Relaxed surfaces of Ba9Ga8C48 (P-6m2)

Miller indices refer to the conventional cell with roughly a = 8.6 Å, c = 15.3 Å. A slab's termination, or an adsorbate's site, needn't be the most stable one. Unless it was free, the lattice is the bulk crystal's, which may come from another functional.

A (0001) slab (18 Ba, 96 C and 16 Ga atoms), relaxed in r2SCAN+rVV10:
130
Lattice="8.6032 0 0 0 14.9013 0 0 0 31.1288" pbc="T T F"
Ba 0 0.016 8.172
C 2.875 0 10.446
C 5.728 0 10.446
C 3.589 1.244 10.442
C 5.015 1.244 10.442
C 1.439 2.492 10.439
C 2.871 2.491 10.433
C 5.732 2.491 10.433
C 7.164 2.492 10.439
C 0.718 3.734 10.412
C 3.585 3.73 10.391
C 5.018 3.73 10.391
C 7.885 3.734 10.412
C 1.434 4.971 10.385
C 2.87 4.971 10.377
C 5.733 4.971 10.377
C 7.169 4.971 10.385
C 0.718 6.21 10.378
C 3.585 6.21 10.368
C 5.018 6.21 10.368
C 7.886 6.21 10.378
C 1.435 7.45 10.366
C 2.868 7.45 10.364
C 5.735 7.45 10.364
C 7.168 7.45 10.366
C 0.718 8.689 10.368
C 3.585 8.689 10.363
C 5.019 8.689 10.363
C 7.885 8.689 10.368
C 1.435 9.928 10.38
C 2.869 9.928 10.377
C 5.734 9.928 10.377
C 7.168 9.928 10.38
C 0.719 11.166 10.422
C 3.585 11.17 10.404
C 5.018 11.17 10.404
C 7.884 11.166 10.422
C 1.438 12.406 10.436
C 2.872 12.409 10.428
C 5.732 12.409 10.428
C 7.166 12.406 10.436
C 3.589 13.655 10.432
C 5.014 13.655 10.432
C 0.723 1.251 10.529
C 7.88 1.251 10.529
C 0.723 13.648 10.519
C 7.88 13.648 10.519
C 1.441 14.9 10.53
C 7.162 14.9 10.53
Ba 0 4.94 13.125
Ba 4.302 4.932 13.116
Ba 2.146 8.712 13.109
Ba 6.457 8.712 13.109
Ba 2.149 1.229 13.162
Ba 6.454 1.229 13.162
Ba 0 12.448 13.152
Ba 4.302 12.449 13.151
Ga 2.151 6.21 15.515
Ga 6.452 6.21 15.515
Ga 0 7.453 15.519
Ga 4.302 7.452 15.501
Ga 0 9.937 15.538
Ga 4.302 9.936 15.527
Ga 0 0.001 15.628
Ga 4.302 0.002 15.61
Ga 0 2.485 15.602
Ga 4.302 2.486 15.591
Ga 2.151 3.727 15.564
Ga 6.453 3.727 15.564
Ga 2.151 11.178 15.565
Ga 6.452 11.178 15.565
Ga 2.151 13.661 15.614
Ga 6.453 13.661 15.614
Ba 2.156 1.261 18.02
Ba 6.448 1.261 18.02
Ba 0 4.999 17.978
Ba 4.302 4.997 17.977
Ba 2.152 8.68 17.966
Ba 6.451 8.68 17.966
Ba 0 12.383 18.013
Ba 4.302 12.391 18.003
C 3.578 6.198 20.609
C 5.025 6.198 20.609
C 2.86 7.449 20.599
C 5.743 7.449 20.599
C 3.579 8.702 20.6
C 5.025 8.702 20.6
C 2.867 2.477 20.748
C 5.737 2.477 20.748
C 0.716 3.72 20.725
C 3.582 3.715 20.706
C 5.021 3.715 20.706
C 7.887 3.72 20.725
C 1.43 4.958 20.701
C 2.864 4.955 20.693
C 5.739 4.955 20.693
C 7.173 4.958 20.701
C 0.713 6.204 20.696
C 7.891 6.204 20.696
C 1.426 7.451 20.682
C 7.177 7.451 20.682
C 0.713 8.695 20.686
C 7.89 8.695 20.686
C 1.43 9.942 20.696
C 2.863 9.943 20.69
C 5.74 9.943 20.69
C 7.173 9.942 20.696
C 0.716 11.181 20.737
C 3.583 11.184 20.717
C 5.02 11.184 20.717
C 7.887 11.181 20.737
C 2.867 12.422 20.744
C 5.736 12.422 20.744
C 1.434 0 20.764
C 2.866 0 20.762
C 5.737 0 20.762
C 7.169 0 20.764
C 0.717 1.239 20.766
C 3.583 1.238 20.761
C 5.02 1.238 20.761
C 7.886 1.239 20.766
C 1.433 2.477 20.752
C 7.17 2.477 20.752
C 1.432 12.422 20.752
C 7.172 12.422 20.752
C 0.716 13.66 20.76
C 3.584 13.661 20.751
C 5.019 13.661 20.751
C 7.887 13.66 20.76
Ba 4.302 7.466 22.957

A (11-20) slab (27 Ba, 144 C and 24 Ga atoms), relaxed in r2SCAN+rVV10 with the first 73 atoms held:
195
Lattice="14.9013 0 0 0 15.3288 0 0 0 28.712" pbc="T T F"
Ba 1.244 5.233 12.209
Ba 8.694 5.233 12.202
Ga 3.725 7.664 12.205
Ga 6.209 7.664 12.205
Ga 11.176 7.664 12.205
Ga 13.659 7.664 12.205
Ba 1.244 10.095 12.209
Ba 8.694 10.095 12.202
C 0.001 2.506 12.926
C 2.486 2.498 12.924
C 4.963 2.506 12.921
C 9.937 2.506 12.92
C 12.415 2.497 12.925
C 7.451 2.568 12.915
C 0.001 12.822 12.926
C 2.486 12.831 12.924
C 4.963 12.822 12.921
C 7.451 12.761 12.915
C 9.937 12.822 12.92
C 12.415 12.831 12.925
C 1.242 2.498 13.642
C 3.723 2.498 13.638
C 11.179 2.497 13.638
C 13.659 2.497 13.642
C 6.203 2.568 13.636
C 8.698 2.568 13.636
C 1.242 12.831 13.642
C 3.723 12.831 13.638
C 6.203 12.761 13.636
C 8.698 12.761 13.636
C 11.179 12.831 13.638
C 13.659 12.831 13.642
Ba 7.451 0 14.356
Ba 4.963 5.233 14.356
Ba 12.418 5.234 14.356
Ga 0 7.664 14.356
Ga 2.484 7.664 14.356
Ga 7.451 7.664 14.356
Ga 9.934 7.664 14.356
Ba 4.963 10.095 14.356
Ba 12.418 10.094 14.356
C 1.242 2.498 15.07
C 3.723 2.498 15.074
C 11.179 2.497 15.074
C 13.659 2.497 15.07
C 6.203 2.568 15.076
C 8.698 2.568 15.076
C 1.242 12.831 15.07
C 3.723 12.831 15.074
C 6.203 12.761 15.076
C 8.698 12.761 15.076
C 11.179 12.831 15.074
C 13.659 12.831 15.07
C 0.001 2.506 15.786
C 2.486 2.498 15.788
C 4.963 2.506 15.791
C 9.937 2.506 15.792
C 12.415 2.497 15.787
C 7.451 2.568 15.797
C 0.001 12.822 15.786
C 2.486 12.831 15.788
C 4.963 12.822 15.791
C 7.451 12.761 15.797
C 9.937 12.822 15.792
C 12.415 12.831 15.787
Ba 1.244 5.233 16.503
Ba 8.694 5.233 16.51
Ga 3.725 7.664 16.507
Ga 6.209 7.664 16.507
Ga 11.176 7.664 16.507
Ga 13.659 7.664 16.507
Ba 1.244 10.095 16.503
Ba 8.694 10.095 16.51
Ba 1.066 4.293 6.925
Ba 1.066 11.036 6.925
Ga 14.128 7.664 7.411
Ba 6.171 5.35 7.578
Ba 6.171 9.978 7.578
Ga 1.661 7.664 7.915
Ba 13.364 0 7.985
Ba 11.758 5.289 8.447
Ba 11.758 10.04 8.447
C 0.001 2.594 8.625
C 12.4 2.639 8.611
C 0.001 12.735 8.625
C 12.4 12.69 8.611
C 2.481 2.996 8.672
C 9.962 3.215 8.727
C 4.965 3.342 8.743
C 4.965 11.986 8.743
C 9.962 12.113 8.727
C 2.481 12.332 8.672
C 7.461 3.453 8.794
C 7.461 11.876 8.794
C 13.656 2.597 9.334
C 11.162 2.699 9.348
C 11.162 12.63 9.348
C 13.656 12.732 9.334
C 1.253 2.684 9.352
C 3.725 2.98 9.372
C 6.207 3.125 9.432
C 8.706 3.073 9.402
C 6.207 12.204 9.432
C 3.725 12.349 9.372
C 8.706 12.256 9.402
C 1.253 12.645 9.352
Ga 7.335 7.664 9.921
Ga 14.718 7.664 9.882
Ga 2.569 7.664 10.112
Ga 9.758 7.664 10.15
C 1.248 2.566 10.794
C 8.689 2.622 10.784
C 11.171 2.56 10.79
C 13.657 2.558 10.79
C 3.731 2.677 10.791
C 6.203 2.719 10.814
C 6.203 12.61 10.814
C 3.731 12.652 10.791
C 8.689 12.706 10.784
C 1.248 12.763 10.794
C 11.171 12.768 10.79
C 13.657 12.771 10.79
C 0 2.523 11.495
C 9.932 2.525 11.492
C 12.417 2.531 11.494
C 2.491 2.551 11.494
C 4.963 2.611 11.5
C 7.446 2.572 11.49
C 4.963 12.718 11.5
C 0 12.806 11.495
C 2.491 12.778 11.494
C 7.446 12.757 11.49
C 9.932 12.804 11.492
C 12.417 12.798 11.494
C 0 2.523 17.217
C 9.932 2.525 17.22
C 12.417 2.531 17.218
C 2.491 2.551 17.218
C 4.963 2.611 17.212
C 7.446 2.572 17.222
C 4.963 12.718 17.212
C 0 12.806 17.217
C 2.491 12.778 17.218
C 7.446 12.757 17.222
C 9.932 12.804 17.22
C 12.417 12.798 17.218
C 1.248 2.566 17.918
C 8.689 2.622 17.928
C 11.171 2.56 17.922
C 13.657 2.558 17.922
C 3.731 2.677 17.921
C 6.203 2.719 17.898
C 6.203 12.61 17.898
C 3.731 12.652 17.921
C 8.689 12.706 17.928
C 1.248 12.763 17.918
C 11.171 12.768 17.922
C 13.657 12.771 17.922
Ga 2.569 7.664 18.6
Ga 9.758 7.664 18.562
Ga 7.335 7.664 18.791
Ga 14.718 7.664 18.83
C 3.725 2.98 19.34
C 6.207 3.125 19.28
C 8.706 3.073 19.31
C 6.207 12.204 19.28
C 3.725 12.349 19.34
C 8.706 12.256 19.31
C 13.656 2.597 19.378
C 1.253 2.684 19.36
C 11.162 2.699 19.364
C 1.253 12.645 19.36
C 11.162 12.63 19.364
C 13.656 12.732 19.378
C 7.461 3.453 19.917
C 7.461 11.876 19.917
C 2.481 2.996 20.04
C 9.962 3.215 19.985
C 4.965 3.342 19.969
C 4.965 11.986 19.969
C 9.962 12.113 19.985
C 2.481 12.332 20.04
C 0.001 2.594 20.087
C 12.4 2.639 20.101
C 0.001 12.735 20.087
C 12.4 12.69 20.101
Ba 11.758 5.289 20.264
Ba 11.758 10.04 20.264
Ba 13.364 0 20.727
Ga 1.661 7.664 20.797
Ba 6.171 5.35 21.134
Ba 6.171 9.978 21.134
Ga 14.128 7.664 21.301
Ba 1.066 4.293 21.787
Ba 1.066 11.036 21.787

A (0001) slab (9 Ba, 48 C and 8 Ga atoms), relaxed in r2SCAN+rVV10 with the first 12 atoms held:
65
Lattice="8.6032 0 0 -4.3016 7.4506 0 0 0 28.6314" pbc="T T F"
Ba 2.154 1.244 13.133
Ba 6.449 1.244 13.133
Ba 0 4.967 13.134
Ba 4.302 4.963 13.133
Ga 0 0 15.564
Ga 4.302 0 15.564
Ga 0 2.484 15.564
Ga 4.302 2.484 15.564
Ga -2.151 3.725 15.564
Ga 2.151 3.725 15.564
Ga -2.151 6.209 15.564
Ga 2.151 6.209 15.564
Ba 0 0 8.081
C 2.873 0.001 10.414
C 5.73 0.001 10.414
C 3.589 1.242 10.415
C 5.014 1.242 10.415
C 1.437 2.488 10.414
C 2.87 2.487 10.415
C 5.733 2.487 10.415
C 7.166 2.488 10.414
C -0.718 3.73 10.414
C 0.718 3.73 10.414
C 3.583 3.721 10.415
C 5.02 3.721 10.415
C -1.431 4.964 10.414
C 1.431 4.964 10.414
C 2.866 4.962 10.414
C 5.738 4.962 10.414
C -0.713 6.208 10.414
C 0.713 6.208 10.414
C 1.442 0 10.485
C 7.161 0 10.485
C -0.721 1.249 10.485
C 0.721 1.249 10.485
C -3.58 6.202 10.485
C 3.58 6.202 10.485
Ba 2.151 1.242 17.976
Ba 6.452 1.242 17.976
Ba 0 4.967 17.977
Ba 4.302 4.967 17.976
C 1.434 0 20.731
C 2.867 0 20.73
C 5.736 0 20.73
C 7.169 0 20.731
C -0.717 1.242 20.731
C 0.717 1.242 20.731
C 3.584 1.242 20.731
C 5.019 1.242 20.731
C -1.434 2.483 20.73
C 1.434 2.483 20.73
C 2.867 2.483 20.731
C 5.736 2.483 20.731
C -0.717 3.726 20.73
C 0.717 3.726 20.73
C 3.585 3.726 20.731
C 5.018 3.726 20.731
C -2.868 4.967 20.73
C -1.433 4.967 20.73
C 1.433 4.967 20.73
C 2.868 4.967 20.73
C -3.585 6.208 20.731
C -0.717 6.208 20.73
C 0.717 6.208 20.73
C 3.585 6.208 20.731

A (20-23) slab (36 Ba, 192 C and 32 Ga atoms), relaxed in r2SCAN+rVV10 with the first 105 atoms held:
260
Lattice="8.6032 0 0 4.3016 37.9407 0 0 0 27.3736" pbc="T T F"
C 1.435 0.56 11.386
C 2.87 0.553 11.38
C 5.733 0.553 11.38
C 7.168 0.56 11.386
C 2.866 13.285 11.443
C 5.737 13.285 11.443
C 7.172 13.293 11.448
C 10.035 13.293 11.448
C 7.889 19.526 11.378
C 9.317 19.526 11.378
C 3.581 19.586 11.415
C 5.022 19.586 11.415
C 7.883 32.211 11.399
C 9.324 32.211 11.399
C 5.016 32.264 11.445
C 12.191 32.264 11.445
Ga 4.302 6.193 12.415
Ga 8.603 6.193 12.415
C 7.885 12.565 12.446
C 9.321 12.565 12.446
C 7.173 18.801 12.386
C 10.033 18.801 12.386
C 2.861 18.851 12.423
C 5.743 18.851 12.423
Ga 6.453 25.163 12.415
Ga 10.754 25.163 12.415
C 5.732 31.526 12.443
C 7.162 31.476 12.407
C 10.044 31.476 12.407
C 11.475 31.526 12.443
C 5.02 37.763 12.384
C 7.885 37.766 12.379
C 9.321 37.766 12.379
C 12.187 37.763 12.384
C 3.583 12.561 12.451
C 5.02 12.561 12.451
Ba 2.154 8.89 12.842
Ba 6.449 8.89 12.842
Ba 4.302 27.859 12.843
Ba 8.603 27.857 12.847
Ba 4.302 2.767 12.991
Ba 8.603 2.763 12.993
Ba 6.456 21.737 12.988
Ba 10.751 21.737 12.988
Ga 2.151 5.462 13.419
Ga 6.452 5.462 13.419
C 1.436 11.826 13.445
C 7.167 11.826 13.445
C 3.581 18.116 13.432
C 5.022 18.116 13.432
C 7.89 18.062 13.386
C 9.317 18.062 13.386
Ga 4.302 24.432 13.419
Ga 8.603 24.432 13.419
C 7.883 30.741 13.416
C 9.324 30.741 13.416
C 5.734 37.035 13.383
C 7.167 37.041 13.388
C 10.04 37.041 13.388
C 11.473 37.035 13.383
C 2.869 11.832 13.45
C 5.734 11.832 13.45
C 3.588 30.801 13.453
C 5.015 30.801 13.453
Ba 8.603 33.551 13.92
C 7.883 11.046 14.409
C 9.324 11.046 14.409
C 2.866 17.336 14.397
C 5.737 17.336 14.397
C 7.172 17.329 14.39
C 10.035 17.329 14.39
C 5.016 36.302 14.389
C 12.191 36.302 14.389
C 7.883 36.362 14.425
C 9.324 36.362 14.425
C 3.588 11.099 14.455
C 5.016 11.099 14.455
C 5.733 30.069 14.458
C 7.168 30.061 14.454
C 10.038 30.061 14.454
C 11.473 30.069 14.458
Ga 2.151 3.998 15.426
Ga 6.453 3.998 15.426
C 1.441 10.311 15.418
C 7.162 10.311 15.418
C 3.583 16.598 15.394
C 5.02 16.598 15.394
C 7.885 16.601 15.389
C 9.321 16.601 15.389
Ga 4.302 22.969 15.426
Ga 8.603 22.969 15.425
C 5.732 35.577 15.396
C 7.162 35.627 15.433
C 10.044 35.627 15.433
C 11.475 35.577 15.396
C 2.872 10.361 15.453
C 5.732 10.361 15.453
C 3.584 29.341 15.457
C 5.02 29.341 15.457
C 7.885 29.336 15.461
C 9.322 29.336 15.461
Ba 4.302 6.694 15.854
Ba 8.603 6.692 15.858
Ba 6.456 25.666 15.853
Ba 10.751 25.666 15.853
C 3.655 15.138 8.289
C 4.949 15.138 8.289
Ba 4.302 37.282 8.331
C 7.972 15.234 8.39
C 9.235 15.234 8.39
C 0.666 3.089 8.707
C 3.643 3.082 8.727
C 4.961 3.082 8.727
C 7.938 3.089 8.707
C 2.806 22.112 8.774
C 5.798 22.112 8.774
C 7.117 22.11 8.781
C 10.09 22.11 8.781
C 5.801 35.072 9.032
C 11.405 35.072 9.032
C 7.128 35.017 9.054
C 10.079 35.017 9.054
C 2.855 14.58 9.328
C 5.748 14.58 9.328
Ba 4.302 11.329 9.397
Ba 8.603 11.355 9.428
C 7.153 14.637 9.368
C 10.053 14.637 9.368
C 1.441 2.18 9.503
C 2.861 2.176 9.508
C 5.742 2.176 9.508
C 7.162 2.18 9.503
C 3.59 21.196 9.535
C 5.013 21.196 9.535
C 7.895 21.18 9.533
C 9.312 21.18 9.533
Ba 6.45 30.349 9.524
Ba 10.757 30.349 9.524
Ba 2.145 5.317 9.61
Ba 6.458 5.317 9.61
Ga 2.148 8.885 9.574
Ga 6.456 8.885 9.574
Ba 4.302 24.339 9.633
Ba 8.603 24.342 9.641
Ga 4.302 27.903 9.585
Ga 8.603 27.903 9.57
C 5.025 34.109 9.762
C 7.893 34.069 9.764
C 9.314 34.069 9.764
C 12.182 34.109 9.762
Ba 4.302 17.003 10.329
C 3.59 1.326 10.411
C 5.013 1.326 10.411
C 0.717 1.351 10.432
C 7.887 1.351 10.432
Ga 4.302 7.957 10.42
Ga 8.603 7.963 10.423
C 3.588 13.981 10.422
C 5.015 13.981 10.422
C 2.86 20.33 10.422
C 5.743 20.33 10.422
C 7.168 20.313 10.416
C 10.038 20.313 10.416
Ga 6.453 26.975 10.437
Ga 10.753 26.975 10.437
C 7.893 14.034 10.451
C 9.314 14.034 10.451
C 7.162 33.149 10.571
C 10.045 33.149 10.571
C 5.731 33.166 10.573
C 11.476 33.166 10.573
Ba 4.302 19.411 16.217
Ba 8.603 19.427 16.199
Ba 2.142 0.364 16.342
Ba 6.461 0.364 16.342
Ga 4.302 3.11 16.448
C 7.888 9.641 16.449
C 9.318 9.641 16.449
C 2.866 15.917 16.408
C 5.737 15.917 16.408
C 7.165 15.917 16.407
C 10.041 15.917 16.407
Ga 8.603 3.119 16.456
C 3.591 9.678 16.476
C 5.012 9.678 16.476
Ga 6.451 22.095 16.458
Ga 10.756 22.095 16.458
C 5.738 28.64 16.472
C 7.165 28.644 16.474
C 10.041 28.644 16.474
C 11.469 28.64 16.472
C 5.012 35.117 16.546
C 12.194 35.117 16.546
C 7.89 35.151 16.574
C 9.317 35.151 16.574
C 3.585 27.877 17.442
C 5.018 27.877 17.442
C 7.887 27.88 17.446
C 9.32 27.88 17.446
C 1.437 8.928 17.461
C 2.869 8.934 17.461
C 5.734 8.934 17.461
C 7.167 8.928 17.461
C 3.59 15.288 17.468
C 5.013 15.288 17.468
C 7.888 15.286 17.461
C 9.319 15.286 17.461
C 5.735 34.821 17.748
C 11.472 34.821 17.748
C 7.166 34.826 17.76
C 10.041 34.826 17.76
Ba 8.603 12.307 17.957
C 3.59 8.051 18.33
C 5.014 8.051 18.33
C 7.888 8.05 18.342
C 9.318 8.05 18.342
C 5.74 26.973 18.294
C 7.166 26.973 18.293
C 10.041 26.973 18.293
C 11.467 26.973 18.294
Ga 4.302 1.653 18.645
C 2.858 14.741 18.583
C 5.745 14.741 18.583
C 7.169 14.736 18.59
C 10.037 14.736 18.59
Ga 6.45 20.454 18.619
Ga 10.757 20.454 18.619
Ga 8.603 1.66 18.654
C 2.823 6.968 18.839
C 5.78 6.968 18.839
C 3.635 25.877 18.776
C 4.969 25.877 18.776
C 7.935 25.872 18.771
C 9.271 25.872 18.771
C 1.484 6.975 18.858
C 7.119 6.975 18.858
C 5.015 34.608 18.963
C 7.887 34.609 18.975
C 9.32 34.609 18.975
C 12.191 34.608 18.963
Ba 2.155 4.341 19.133
Ba 6.448 4.341 19.133
Ba 4.302 23.201 19.099
Ba 8.603 23.2 19.096
Ga 8.603 19.539 19.53
Ga 4.302 19.552 19.568
Ga 2.153 0.935 19.677
Ga 6.451 0.935 19.677
C 3.652 14.527 19.745
C 4.951 14.527 19.745
C 7.93 14.574 19.815
C 9.276 14.574 19.815
C 5.787 34.596 20.161
C 7.109 34.592 20.168
C 10.098 34.592 20.168
C 11.419 34.596 20.161
Ba 2.136 16.99 20.304
Ba 6.468 16.99 20.304
Ba 8.603 36.749 21.038
Ba 4.302 36.753 21.031

A (10-10) slab (18 Ba, 96 C and 16 Ga atoms), relaxed in r2SCAN+rVV10 with the first 43 atoms held:
130
Lattice="8.6032 0 0 0 15.3288 0 0 0 29.4601" pbc="T T F"
C 1.432 2.498 12.865
C 2.865 2.506 12.865
C 5.738 2.506 12.865
C 7.171 2.498 12.865
Ga 0 7.664 12.868
Ga 4.302 7.664 12.868
C 1.432 12.831 12.865
C 2.865 12.822 12.865
C 5.738 12.822 12.865
C 7.171 12.831 12.865
C 0.714 2.498 14.109
C 7.889 2.498 14.109
C 3.581 2.568 14.104
C 5.022 2.568 14.104
Ba 2.147 5.233 14.108
Ba 6.456 5.233 14.108
Ba 2.147 10.095 14.108
Ba 6.456 10.095 14.108
C 0.714 12.831 14.109
C 3.581 12.761 14.104
C 5.022 12.761 14.104
C 7.889 12.831 14.109
Ba 4.302 0 15.351
C 1.43 2.506 15.351
C 7.173 2.506 15.351
C 2.861 2.568 15.351
C 5.743 2.568 15.351
Ga 0 7.664 15.351
Ga 4.302 7.664 15.351
C 1.43 12.822 15.351
C 2.861 12.761 15.351
C 5.743 12.761 15.351
C 7.173 12.822 15.351
C 0.714 2.497 16.594
C 7.89 2.497 16.594
C 3.581 2.568 16.599
C 5.022 2.568 16.599
Ga 2.151 7.664 16.593
Ga 6.453 7.664 16.593
C 0.714 12.831 16.594
C 3.581 12.761 16.599
C 5.022 12.761 16.599
C 7.89 12.831 16.594
Ba 0 0 6.779
Ga 0 7.664 7.945
Ga 4.302 7.664 7.936
C 1.5 2.101 7.975
C 2.8 2.133 8.009
C 5.803 2.133 8.009
C 7.103 2.101 7.975
C 1.5 13.228 7.975
C 2.8 13.196 8.009
C 5.803 13.196 8.009
C 7.103 13.228 7.975
Ga 2.151 7.664 8.991
Ga 6.452 7.664 8.991
C 0.712 2.18 9.171
C 3.596 2.185 9.178
C 5.008 2.185 9.178
C 7.891 2.18 9.171
C 0.712 13.149 9.171
C 3.596 13.144 9.178
C 5.008 13.144 9.178
C 7.891 13.149 9.171
Ba 0 5.029 9.991
Ba 4.302 5.031 9.976
Ba 0 10.3 9.991
Ba 4.302 10.298 9.976
C 1.435 2.305 10.406
C 2.863 2.305 10.409
C 5.74 2.305 10.409
C 7.168 2.305 10.406
C 1.435 13.023 10.406
C 2.863 13.024 10.409
C 5.74 13.024 10.409
C 7.168 13.023 10.406
Ga 2.152 7.664 11.519
Ga 6.451 7.664 11.519
C 0.713 2.419 11.639
C 3.588 2.432 11.636
C 5.015 2.432 11.636
C 7.891 2.419 11.639
C 0.713 12.909 11.639
C 3.588 12.897 11.636
C 5.015 12.897 11.636
C 7.891 12.909 11.639
C 1.436 2.52 17.829
C 2.859 2.535 17.83
C 5.744 2.535 17.83
C 7.167 2.52 17.829
C 1.436 12.809 17.829
C 2.859 12.794 17.83
C 5.744 12.794 17.83
C 7.167 12.809 17.829
Ba 0 5.307 18.126
Ba 4.302 5.315 18.104
Ba 0 10.021 18.126
Ba 4.302 10.014 18.104
C 0.716 2.612 19.062
C 3.585 2.625 19.065
C 5.018 2.625 19.065
C 7.887 2.612 19.062
C 0.716 12.717 19.062
C 3.585 12.704 19.065
C 5.018 12.704 19.065
C 7.887 12.717 19.062
Ga 2.149 7.664 19.338
Ga 6.454 7.664 19.338
C 1.434 2.915 20.267
C 2.867 2.914 20.268
C 5.736 2.914 20.268
C 7.169 2.915 20.267
C 1.434 12.414 20.267
C 2.867 12.414 20.268
C 5.736 12.414 20.268
C 7.169 12.414 20.267
Ga 0 7.664 20.633
Ga 4.302 7.664 20.621
C 0.674 3.394 21.376
C 3.628 3.384 21.385
C 4.975 3.384 21.385
C 7.929 3.394 21.376
C 0.674 11.935 21.376
C 3.628 11.945 21.385
C 4.975 11.945 21.385
C 7.929 11.935 21.376
Ba 2.155 5.47 22.259
Ba 6.448 5.47 22.259
Ba 2.155 9.859 22.259
Ba 6.448 9.859 22.259

A (11-22) slab (27 Ba, 144 C and 24 Ga atoms), relaxed in r2SCAN+rVV10 with the first 81 atoms held:
195
Lattice="14.9013 0 0 0 17.578 0 0 0 27.1157" pbc="T T F"
Ga 3.725 3.526 11.682
Ga 6.209 3.526 11.682
Ga 11.176 3.526 11.682
Ga 13.659 3.526 11.682
C 1.242 9.433 11.713
C 3.723 9.435 11.709
C 6.203 9.375 11.673
C 8.698 9.375 11.673
C 11.179 9.436 11.71
C 13.659 9.433 11.713
C 3.729 15.194 11.655
C 6.208 15.196 11.651
C 8.693 15.196 11.652
C 11.173 15.194 11.656
C 1.248 15.254 11.692
C 13.653 15.254 11.692
C 4.965 14.845 12.277
C 9.937 14.845 12.278
C 0 14.902 12.32
C 2.486 14.85 12.286
C 7.451 14.853 12.28
C 12.414 14.851 12.285
Ba 4.967 0.354 12.369
Ba 12.414 0.353 12.368
Ba 1.244 5.647 12.869
Ba 8.694 5.644 12.875
C 6.203 8.67 12.929
C 8.698 8.67 12.929
C 1.242 8.734 12.958
C 3.723 8.732 12.962
C 11.179 8.733 12.962
C 13.659 8.735 12.958
C 0.001 14.148 13.538
C 2.486 14.142 13.532
C 12.415 14.14 13.532
C 4.963 14.15 13.533
C 9.937 14.151 13.532
Ga 0 2.473 13.558
Ga 2.484 2.473 13.558
Ga 7.451 2.473 13.558
Ga 9.934 2.473 13.558
C 7.451 8.317 13.557
C 0.001 8.376 13.578
C 2.486 8.382 13.584
C 4.963 8.374 13.583
C 9.937 8.373 13.584
C 12.415 8.384 13.584
Ba 7.451 11.262 13.558
C 7.451 14.207 13.558
C 1.242 13.79 14.158
C 3.723 13.792 14.154
C 11.179 13.791 14.154
C 13.659 13.789 14.158
C 6.203 13.854 14.187
C 8.698 13.854 14.187
Ba 1.244 16.877 14.247
Ba 8.694 16.88 14.241
Ba 4.967 4.592 14.747
Ba 12.414 4.593 14.748
C 0 7.622 14.796
C 2.486 7.674 14.83
C 4.965 7.679 14.838
C 7.451 7.671 14.835
C 9.937 7.679 14.837
C 12.414 7.673 14.831
Ga 3.725 1.42 15.434
Ga 6.209 1.42 15.433
Ga 11.176 1.42 15.433
Ga 13.659 1.42 15.434
C 1.248 7.27 15.424
C 13.653 7.27 15.424
C 1.242 13.091 15.403
C 3.723 13.089 15.407
C 6.203 13.149 15.443
C 8.698 13.149 15.443
C 11.179 13.088 15.406
C 13.659 13.091 15.402
C 3.729 7.33 15.461
C 6.208 7.328 15.464
C 8.693 7.328 15.464
C 11.173 7.33 15.46
Ba 4.98 1.533 6.427
Ba 7.599 7.554 7.36
Ba 14.851 12.122 7.788
Ba 1.877 7.792 7.903
C 3.726 17.345 7.933
C 6.205 17.343 7.936
Ga 4.833 4.958 8.009
C 1.231 17.533 8.016
C 8.696 17.536 8.028
Ba 12.393 2.657 8.054
C 11.157 0.318 8.392
C 13.671 0.326 8.392
C 4.965 16.923 8.533
C 2.472 16.98 8.521
C 7.459 16.966 8.516
C 9.933 17.181 8.665
C 14.898 17.194 8.669
C 6.198 9.323 8.858
C 8.712 9.405 8.853
C 3.687 9.617 8.874
C 11.209 9.725 8.865
C 12.415 17.369 8.86
C 1.26 10.213 8.959
C 13.672 10.195 8.954
Ga 4.928 2.863 9.525
C 7.455 9.525 9.545
C 4.955 9.622 9.539
C 9.953 9.655 9.549
Ga 7.164 4.754 9.614
C 2.498 9.963 9.627
C 12.409 9.994 9.615
Ga 9.699 4.771 9.75
Ga 2.647 4.881 9.738
C 0 10.073 9.677
Ga 0.045 4.915 9.766
Ba 12.134 7.124 9.796
C 4.965 16.185 9.771
C 7.452 16.215 9.763
C 2.482 16.251 9.785
C 9.938 16.278 9.808
C 14.898 16.317 9.835
C 12.416 16.315 9.856
Ba 1.401 1.719 10.003
Ba 8.529 1.629 10.094
C 1.241 15.949 10.436
C 3.722 15.876 10.396
C 6.212 15.859 10.386
C 8.695 15.895 10.401
C 11.174 15.902 10.418
C 13.659 15.937 10.44
Ba 5.004 6.878 10.733
C 7.453 9.533 10.993
C 9.939 9.599 11.004
C 2.489 9.66 11.043
C 4.966 9.658 11.009
C 12.416 9.716 11.048
C 0.002 9.687 11.067
C 0.002 12.837 16.049
C 12.416 12.808 16.068
C 2.489 12.864 16.072
C 4.966 12.866 16.106
C 9.939 12.925 16.111
C 7.453 12.991 16.123
Ba 5.004 15.646 16.383
C 1.241 6.575 16.68
C 3.722 6.648 16.719
C 8.695 6.629 16.715
C 11.174 6.622 16.698
C 13.659 6.587 16.675
C 6.212 6.665 16.73
Ba 8.529 3.317 17.022
Ba 1.401 3.227 17.113
Ga 0.045 0.031 17.349
C 9.938 6.246 17.307
C 12.416 6.209 17.26
C 14.898 6.207 17.281
C 2.482 6.273 17.33
C 4.965 6.339 17.345
Ba 12.134 15.4 17.32
Ga 2.647 0.065 17.378
Ga 9.699 0.175 17.366
C 7.452 6.309 17.353
C 0 12.451 17.439
Ga 7.164 0.192 17.502
C 12.409 12.53 17.501
C 2.498 12.561 17.489
Ga 4.928 2.083 17.59
C 4.955 12.902 17.577
C 9.953 12.869 17.567
C 7.455 12.999 17.571
C 1.26 12.311 18.157
C 13.672 12.329 18.161
C 3.687 12.907 18.242
C 12.415 5.155 18.256
C 11.209 12.799 18.251
C 8.712 13.119 18.262
C 6.198 13.201 18.258
C 14.898 5.33 18.447
C 9.933 5.343 18.451
C 2.472 5.544 18.595
C 4.965 5.601 18.582
C 7.459 5.558 18.6
C 11.157 4.628 18.724
C 13.671 4.62 18.724
Ba 12.393 2.289 19.062
C 1.231 4.991 19.1
C 8.696 4.988 19.087
Ga 4.833 17.566 19.107
C 3.726 5.179 19.183
C 6.205 5.181 19.18
Ba 1.877 14.732 19.213
Ba 14.851 10.402 19.327
Ba 7.599 14.97 19.756
Ba 4.98 3.413 20.689
